Relaxed structures: amorphous Bi63Al24Zn13 oxide

A learned potential made each cell by melting and quenching, and DFT then relaxed it at 0 K.

A cell of the glass, with its volume free (Al10Bi26O59Zn5), relaxed in r2SCAN+rVV10:
100
Lattice="11.6839 0 0 0 11.6839 0 0 0 11.6839" pbc="T T T"
O 0.364 0.812 0.167
O 3.36 10.59 0.168
O 5.754 9.022 0.26
Bi 7.936 10.161 0.609
Al 6.357 7.383 0.705
Bi 8.081 4.497 0.791
O 8.051 7.616 0.872
O 9.692 11.622 1.108
O 5.415 2.862 1.228
O 9.663 2.901 1.336
Zn 3.598 3.826 1.262
Bi 3.698 8.716 1.323
Bi 0.242 10.863 1.455
Bi 3.99 0.401 1.834
O 1.905 2.998 1.76
Bi 11.411 4.18 1.829
O 5.12 7.022 1.859
Bi 10.122 7.625 2.021
O 9.691 5.571 2.213
O 2.068 11.627 2.562
O 4.878 10.359 2.749
Al 5.477 2.958 3.006
O 4.439 4.411 3.029
Bi 9.405 1.297 3.211
O 0.356 7.559 3.155
Al 4.965 6.035 3.288
O 11.343 0.293 3.374
O 8.791 8.464 3.412
O 10.981 3.005 3.607
O 4.448 1.65 3.655
O 7.077 2.845 3.705
Bi 1.297 1.741 3.831
O 6.636 6.03 3.827
Al 7.515 7.51 4.124
O 7.31 11.509 4.102
Al 5.887 10.492 4.22
O 3.872 7.007 4.255
Bi 1.384 6.396 4.551
O 6.196 8.717 4.642
O 9.18 1.356 5.545
Bi 7.068 1.645 5.505
Al 4.857 7.771 5.481
O 8.343 6.952 5.593
O 5.008 11.204 5.627
O 2.071 0.484 5.68
Bi 0.709 10.095 5.721
Zn 7.131 5.372 5.767
O 11.326 5.916 5.797
O 1.672 7.91 5.943
Bi 3.956 1.366 6.02
O 0.714 2.957 5.991
Bi 10.434 3.896 6.077
O 10.795 8.62 6.276
Bi 8.736 8.962 6.318
O 5.569 6.451 6.407
O 7.6 3.685 6.481
O 11.264 0.05 6.717
O 4.11 8.727 6.71
Al 9.612 0.73 7.212
Al 10.734 6.862 7.222
Zn 4.345 10.469 7.402
Bi 0.824 1.651 7.627
O 1.32 9.853 7.812
O 9.289 10.735 7.913
O 3.95 0.564 8.007
O 7.917 1.137 7.99
O 10.437 2.179 7.955
O 10.323 5.155 8.008
O 9.277 7.733 8.013
Bi 2.48 7.94 7.992
Al 5.753 6.517 8.129
O 7.22 5.614 8.474
O 0.185 7.329 8.566
Bi 7.881 3.528 8.675
O 1.262 3.822 8.85
O 4.315 5.941 8.95
O 6.288 8.047 8.903
Bi 7.408 10.88 8.924
Bi 11.119 9.381 9.074
O 3.673 9.681 9.143
Bi 3.467 3.518 9.21
O 5.807 3.125 9.317
Bi 11.53 5.09 9.819
Bi 8.169 7.061 9.837
Bi 2.387 11.172 10.037
Zn 4.983 8.789 10.155
O 8.661 9.556 10.382
O 3.121 1.917 10.644
Al 4.408 6.048 10.712
O 9.235 5.102 10.797
O 0.735 9.835 10.75
O 7.385 0.076 10.886
Bi 5.854 1.795 11.022
O 3.646 7.568 11.142
Bi 9.98 1.622 11.248
O 7.78 2.71 11.219
O 3.517 4.609 11.154
O 6.129 6.136 11.177
O 11.525 3.338 11.262
Zn 1.538 2.358 11.609

A cell of the glass, with its volume free (Al10Bi26O60Zn6), relaxed in r2SCAN+rVV10:
102
Lattice="11.8208 0 0 0 11.8208 0 0 0 11.8208" pbc="T T T"
O 1.222 9.967 0.025
O 2.162 2.824 0.342
O 0.389 5.286 0.283
Zn 11.77 8.413 0.347
Bi 3.254 8.932 0.265
Bi 6.819 7.259 0.88
Bi 7.401 2.303 1.028
O 9.976 8.066 1.021
O 7.059 9.403 1.036
Bi 3.548 1.204 1.119
O 1.632 7.562 1.051
O 10.619 11.478 1.178
O 5.271 2.459 1.265
O 3.131 5.486 1.25
O 7.285 0.147 1.537
O 11.203 2.428 1.58
Bi 0.977 3.806 1.802
O 5.671 5.292 1.829
O 4.931 7.787 1.878
Bi 0.77 11.172 2.116
O 2.745 9.612 2.363
Bi 8.772 10.644 2.36
Al 4.127 6.286 2.554
Zn 10.39 7.708 2.833
Al 1.597 8.111 2.759
O 0.155 9.268 2.77
O 2.789 2.438 2.899
O 7.77 3.175 2.892
O 7.681 6.89 2.922
Bi 5.374 9.973 2.885
O 4.411 0.21 3.345
O 0.31 6.872 3.348
O 2.85 7.13 3.616
Bi 6.877 5.06 3.725
O 9.013 0.284 4.071
O 4.778 5.641 4.143
O 7.347 9.975 4.084
Bi 4.38 2.117 4.24
Bi 9.878 2.296 4.173
O 0.705 11.652 4.293
O 11.087 4.431 4.531
Zn 7.716 8.116 4.494
Bi 1.155 5.484 4.645
O 9.698 8.014 4.653
O 4.775 9.196 4.783
Bi 2.773 11.031 5.068
Zn 8.558 10.926 5.543
Bi 4.459 7.245 5.615
Al 11.709 0.008 5.848
O 3.423 1.101 5.795
O 6.623 7.202 5.819
Bi 11.371 8.683 5.803
O 11.092 1.628 5.921
O 8.936 3.257 5.95
Bi 9.957 5.352 6.089
O 0.147 6.441 6.223
O 10.409 10.7 6.216
O 1.239 11.202 6.838
O 3.477 9.734 7.05
O 7.945 9.862 7.161
Bi 5.582 10.191 7.157
O 7.944 0.776 7.565
Bi 9.839 2.363 7.733
O 10.403 8.252 7.666
O 10.704 4.381 7.806
Bi 7.984 7.704 7.851
Al 2.06 10.122 7.958
O 4.21 6.293 8.207
O 1.266 8.58 8.197
O 5.922 8.43 8.476
Bi 2.197 6.367 8.675
O 5.174 11.598 8.733
Bi 9.024 10.791 8.835
Bi 6.669 1.566 9.032
Al 11.506 8.657 8.977
O 8.24 3.259 9.059
O 6.936 5.944 9.051
Al 5.452 6.871 9.292
O 11.461 10.347 9.474
O 2.449 10.921 9.516
O 8.478 8.817 9.747
Al 7.826 4.724 9.963
Bi 11.219 5.203 10.039
Al 4.012 11.666 10.033
Bi 1.82 2.628 10.055
O 7.605 0.084 10.307
O 2.356 4.823 10.331
O 11.396 3.082 10.369
O 11.267 7.664 10.378
O 3.733 1.498 10.547
O 2.364 7.33 10.522
Al 0.914 10.973 10.462
O 9.214 5.65 10.581
O 0.688 0.783 10.999
O 5.148 6.68 11.024
Zn 9.361 7.663 11.051
O 6.911 4.092 11.317
O 4.641 10.932 11.51
Bi 10.562 1.438 11.67
Zn 6.613 10.918 11.709
Bi 4.785 4.509 11.752
Al 1.975 6.087 11.798

A cell of the glass, with its volume free (Al10Bi26O59Zn5), relaxed in r2SCAN+rVV10:
100
Lattice="11.6512 0 0 0 11.6512 0 0 0 11.6512" pbc="T T T"
Bi 8.808 1.23 0.026
O 2.394 1.896 0.265
O 9.787 3.097 0.369
O 7.48 4.402 0.402
O 4.91 3.227 0.535
Al 3.596 10.513 0.556
Bi 0.376 2.622 0.797
O 8.097 6.835 0.848
O 4.846 9.26 0.75
Al 3.915 1.947 1.14
O 9.96 8.916 1.13
O 4.498 0.266 1.227
O 5.307 6.198 1.401
Bi 3.357 5.25 1.506
Al 6.981 5.644 1.556
O 2.411 10.02 1.788
Bi 6.705 10.782 1.803
O 7.386 1.287 1.961
Al 8.781 7.945 2.021
Bi 10.905 10.426 2.302
O 2.152 6.783 2.537
O 7.299 8.629 2.723
O 3.537 2.265 2.86
Bi 3.369 8.483 2.875
O 8.91 10.755 3.029
O 7.368 5.276 3.222
O 4.157 4.764 3.408
O 9.423 7.16 3.456
Bi 11.586 6.089 3.557
Bi 3.578 0.26 3.708
O 0.358 3.922 3.844
O 11.42 9.098 3.789
Bi 7.675 2.125 3.913
O 9.719 2.246 3.888
O 6.042 10.692 3.933
Al 4.29 3.26 4.362
Al 8.516 5.973 4.393
Bi 5.521 6.16 4.539
Bi 7.864 9.612 4.563
O 1.762 0.713 4.749
O 2.436 9.147 4.76
O 4.856 1.573 4.891
Zn 1.328 2.607 4.917
Al 10.57 3.421 4.854
O 9.871 5.028 4.927
Al 0.748 8.672 5.146
O 5.67 4.147 5.319
O 0.627 6.926 5.342
O 7.839 0.381 5.373
O 2.943 3.439 5.504
O 7.46 6.536 5.684
O 11.419 2.716 6.245
O 4.09 6.919 6.235
Zn 3.801 8.907 6.172
Bi 5.937 0.015 6.288
O 5.801 9.164 6.297
O 0.245 9.502 6.634
Bi 2.457 5.462 6.84
Bi 1.255 11.449 6.794
O 8.418 2.846 6.859
O 3.123 10.471 7.243
Bi 9.192 0.979 7.286
Bi 3.536 2.149 7.326
O 5.777 1.96 7.51
Bi 6.565 3.955 7.459
O 4.214 4.177 7.704
Bi 6.16 7.656 7.734
Bi 9.754 6.418 7.903
O 7.446 11.538 8.035
O 1.929 3.456 8.241
O 0.117 5.57 8.237
O 8.124 8.251 8.426
Zn 11.568 9.114 8.516
Bi 11.512 3.443 8.598
O 2.886 6.156 8.862
O 0.914 0.609 8.99
Zn 3.248 9.629 9.06
O 5.035 8.859 9.217
O 8.983 5.01 9.323
O 1.611 8.651 9.253
O 10.564 7.658 9.438
O 9.735 1.345 9.479
O 3.915 1.963 9.502
O 10.471 10.355 9.569
Bi 6.085 0.21 9.682
O 5.758 4.438 9.808
Al 11.11 0.308 9.924
Bi 3.578 4.132 9.854
Zn 2.417 0.913 10.217
Bi 1.348 6.795 10.16
Bi 8.926 9.036 10.321
O 7.039 1.968 10.59
O 3.217 10.841 10.569
O 0.463 3.94 10.787
O 7.487 10.812 10.925
Bi 5.236 7.616 11.135
Al 6.3 3.472 11.154
Bi 9.497 5.11 11.377
O 3.255 6.964 11.466
O 11.389 0.734 11.608

A cell of the glass, with its volume free (Al10Bi26O59Zn5), relaxed in r2SCAN+rVV10:
100
Lattice="11.6268 0 0 0 11.6268 0 0 0 11.6268" pbc="T T T"
O 10.41 2.015 0.014
O 3.784 1.151 0.052
Bi 6.49 0.905 0.167
O 4.307 4.077 0.249
O 6.041 8.03 0.347
O 9.628 4.885 0.406
Al 1.699 8.064 0.383
O 0.611 6.5 0.538
Al 6.867 9.556 0.519
Zn 10.15 9.97 0.48
Zn 3.611 10.925 0.741
O 0.358 9.385 0.789
Al 3.918 2.602 1.066
O 5.698 10.761 1.209
O 8.437 9.418 1.3
O 6.872 5.264 1.418
Al 9.766 1.495 1.526
O 8.015 1.253 1.628
Bi 11.455 4.71 1.565
Bi 4.804 5.773 1.689
O 5.421 2.033 1.9
O 10.328 11.454 1.941
O 2.509 2.908 2.067
O 2.191 8.4 2.212
O 2.522 11.289 2.304
Bi 8.938 7.161 2.703
Bi 0.865 10.012 2.747
O 10.198 2.661 2.754
Bi 6.922 3.16 2.957
O 10.5 5.873 3.203
Bi 8.754 10.699 3.243
O 5.086 4.322 3.4
O 4.749 7.508 3.353
O 2.297 5.996 3.469
Al 2.997 7.597 3.522
Bi 4.208 0.168 3.639
O 9.858 8.898 3.67
Bi 2.851 3.85 3.925
Bi 6.33 8.451 4.344
Bi 11.237 2.075 4.504
O 7.804 6.658 4.463
O 0.606 4.096 4.706
O 9.789 0.253 4.776
O 3.404 1.833 4.828
O 6.839 1.901 4.768
O 5.068 10.237 4.904
Bi 0.295 6.19 4.972
O 2.669 8.192 5.142
O 2.485 11.02 5.188
O 9.695 2.825 5.763
Al 2.551 0.916 6.061
Bi 8.297 4.882 6.08
Bi 8.341 1.261 6.173
Bi 3.808 6.066 6.19
O 5.54 7.948 6.171
O 10.325 5.7 6.425
Bi 3.619 9.568 6.436
Bi 11.259 9.56 6.482
O 1.087 1.43 6.794
Bi 5.166 2.797 6.809
O 1.581 6.031 6.85
O 5.848 5.246 6.957
O 3.376 3.997 7.087
O 3.89 0.867 7.19
O 7.6 3.066 7.467
O 10.661 11.274 7.637
O 10.095 8.332 7.706
O 1.32 9.236 7.717
Al 10.029 6.597 7.95
Bi 1.426 4.002 7.974
O 8.332 5.995 7.993
O 3.855 7.244 7.982
Bi 6.263 6.943 8.132
Al 0.304 0.734 8.203
Zn 1.873 7.38 8.341
O 5.5 2.179 8.903
Al 7.221 2.549 9.118
Bi 8.705 10.746 9.083
O 11.455 2.099 9.18
O 10.919 5.896 9.273
Bi 3.726 0.773 9.365
O 8.284 1.183 9.439
O 2.082 5.468 9.448
O 1.408 11.597 9.403
O 2.588 2.563 9.48
Zn 0.644 9.751 9.706
O 5.504 5.939 10.013
Bi 9.982 3.606 10.205
O 1.125 7.881 10.156
O 10.376 10.362 10.271
Zn 3.708 5.116 10.395
Al 0.637 6.035 10.43
O 7.484 3.607 10.501
Bi 4.437 8.229 10.523
O 7.211 10.504 10.697
O 0.42 4.103 10.942
Bi 1.016 1.901 10.975
Bi 7.53 5.655 11.107
O 2.913 9.486 11.392
O 3.244 6.903 11.588

A cell of the glass, with its volume free (Al10Bi26O60Zn6), relaxed in r2SCAN+rVV10:
102
Lattice="11.6655 0 0 0 11.6655 0 0 0 11.6655" pbc="T T T"
O 7.276 8.029 0.106
O 2.363 3.816 0.268
O 8.007 4.462 0.383
Bi 4.948 8.716 0.448
O 10.835 3.679 0.565
O 0.854 1.382 0.717
O 4.241 10.758 0.77
Al 9.619 4.93 0.857
Bi 5.325 1.056 1.202
O 0.892 6.31 1.162
Zn 8.229 11.164 1.176
O 10.091 11.628 1.158
Al 2.029 2.536 1.397
Bi 2.2 11.026 1.648
Bi 2.964 5.923 1.657
O 10.889 8.494 1.768
O 3.267 1.369 1.89
Zn 6.91 4.267 1.906
O 5.354 3.127 2.083
O 3.385 8.092 2.061
Bi 7.924 7.684 2.208
O 6.068 9.022 2.228
Bi 10.873 1.84 2.295
O 9.681 5.843 2.395
O 6.552 6.094 2.638
O 1.138 3.156 2.785
O 8.423 3.419 3.018
O 7.913 11.046 2.994
Bi 11.431 7.086 3.219
O 0.616 0.293 3.277
O 3.033 10.462 3.618
Al 3.162 8.702 3.737
Bi 4.177 3.125 3.943
O 3.895 5.366 3.87
Zn 9.179 4.885 4.032
Bi 6.199 10.183 3.986
Bi 7.525 1.885 4.156
Bi 9.977 10.599 4.23
O 9.733 1.181 4.359
O 1.648 8.099 4.362
O 7.36 8.484 4.446
Bi 1.096 4.152 4.742
Bi 5.796 6.06 4.721
O 6.027 3.797 4.782
O 10.317 8.18 4.826
O 4.502 8.483 4.863
O 10.667 4.053 5.035
Bi 1.696 0.146 5.091
O 4.998 1.402 5.215
O 8.259 6.039 5.295
O 0.853 2.204 5.641
O 11.606 10.797 5.833
Zn 10.465 2.208 5.878
O 8.542 10.665 5.879
O 7.969 2.33 6.188
Bi 8.504 8.039 6.246
O 3.513 3.774 6.544
Bi 1.028 7.946 6.472
O 1.755 5.965 6.632
Bi 5.519 2.667 6.923
Bi 4.814 9.28 6.851
Zn 8.349 0.557 6.961
O 6.128 7.677 7.076
Bi 8.668 4.644 7.169
O 6.537 4.758 7.277
O 2.839 8.8 7.383
Al 3.062 5.219 7.517
O 10.134 1.449 7.717
Bi 1.944 2.462 7.969
Bi 10.938 10.812 7.997
Al 6.317 6.3 8.204
O 8.24 6.475 8.215
O 1.29 11.502 8.196
O 4.417 5.987 8.316
O 3.878 1.772 8.444
O 0.333 8.969 8.706
O 7.588 0.759 8.763
O 2.375 4.405 8.956
O 7.488 9.509 9.07
O 8.752 3.893 9.239
O 5.019 11.027 9.356
Bi 2.092 9.913 9.482
Al 6.759 11.047 9.519
Bi 9.259 1.928 9.702
O 0.498 2.579 9.831
Al 4.129 0.787 9.867
O 6.334 6.031 9.963
O 11.063 0.143 10.2
Bi 4.547 4.89 10.246
Zn 8.162 5.544 10.331
O 2.488 0.447 10.461
Al 0.855 1.071 10.637
Al 8.041 9.164 10.684
Bi 0.648 4.497 10.83
O 5.062 1.763 10.982
O 9.747 9.357 11.049
O 7.328 10.826 11.243
O 9.877 6.177 11.263
O 3.777 6.493 11.396
Bi 11.404 7.74 11.447
O 0.781 9.981 11.456
Al 10.807 10.673 11.531

A cell of the glass, with its volume free (Al10Bi26O59Zn5), relaxed in r2SCAN+rVV10:
100
Lattice="11.5457 0 0 0 11.5457 0 0 0 11.5457" pbc="T T T"
Bi 7.686 0.599 0.026
O 1.434 5.504 0.22
Bi 0.293 1.262 0.301
O 10.573 8.799 0.321
Al 9.065 7.751 0.504
Bi 3.796 1.686 0.618
Zn 11.162 5.306 0.736
Bi 2.048 9.516 0.706
O 9.72 0.466 0.76
O 10.692 3.395 1.046
O 7.742 2.424 1.06
O 7.472 6.823 1.108
Bi 6.058 8.504 1.078
O 2.74 11.447 1.122
O 8.227 9.237 1.19
Bi 3.054 4.942 1.525
Al 6.359 5.332 1.48
Zn 9.864 10.248 1.513
O 9.989 6.567 1.575
O 5.766 0.655 1.896
O 2.298 2.78 1.939
O 5.049 6.586 1.865
O 3.912 9.107 1.911
O 5.277 3.932 2.027
O 7.714 4.648 2.53
Bi 9.758 2.821 2.89
O 2.023 6.808 2.968
O 11.076 10.373 3.016
Bi 6.511 2.506 3.069
O 6.162 9.174 3.117
Bi 8.88 6.139 3.356
Bi 0.298 8.279 3.39
Bi 4.866 10.997 3.384
O 0.064 1.719 3.54
Al 1.779 2.257 3.557
Bi 3.762 7.827 3.613
O 10.379 4.708 3.752
O 2.076 9.324 4.017
Al 11.016 0.151 4.181
O 2.529 0.804 4.165
O 4.741 2.585 4.41
O 9.336 0.444 4.48
Bi 7.842 9.723 4.535
O 6.646 11.459 4.649
O 2.013 3.631 4.671
Bi 4.141 4.742 4.654
Al 2.175 10.83 4.934
O 7.839 3.036 5.368
Bi 0.817 5.37 5.457
O 6.122 5.82 5.474
O 11.292 7.991 5.483
O 0.505 11.065 5.505
O 2.778 6.069 5.919
O 6.479 8.897 5.94
O 3.639 10.65 5.872
Bi 8.228 1.111 6.206
Bi 3.837 1.84 6.338
Al 6.285 7.255 6.507
O 4.357 4.029 6.64
O 9.086 9.96 6.677
Bi 11.318 9.528 6.948
Bi 6.671 4.084 6.969
O 10.13 1.54 7.244
O 5.902 1.953 7.358
Zn 11.542 2.761 7.411
O 0.095 4.667 7.365
O 1.865 2.251 7.601
O 7.62 6.967 7.634
O 4.909 7.399 7.605
Bi 4.245 9.658 7.65
Zn 3.726 5.842 7.688
O 2.214 9.036 7.729
Bi 7.965 9.582 8.471
O 4.024 0.329 8.564
Bi 9.953 6.246 8.712
Al 5.626 1.058 8.858
O 5.289 4.882 8.909
Bi 1.782 0.592 8.955
O 2.273 6.347 8.959
O 6.837 11.333 8.97
Zn 9.832 0.94 9.074
O 8.219 4.921 9.114
Al 1.887 8.063 9.193
O 0.117 8.332 9.288
O 9.711 10.484 9.438
Bi 6.711 6.472 9.584
O 11.426 1.768 9.786
Bi 1.521 4.526 9.827
O 8.449 1.941 10.022
O 5.519 2.157 10.227
O 10.898 5.1 10.222
O 8.845 7.404 10.273
Al 5.221 3.884 10.371
O 2.872 8.842 10.437
Al 10.946 9.564 10.355
O 2.29 1.781 10.612
O 0.608 10.765 10.859
Bi 8.714 3.787 11.095
O 3.663 4.152 11.13
O 6.488 4.734 11.301
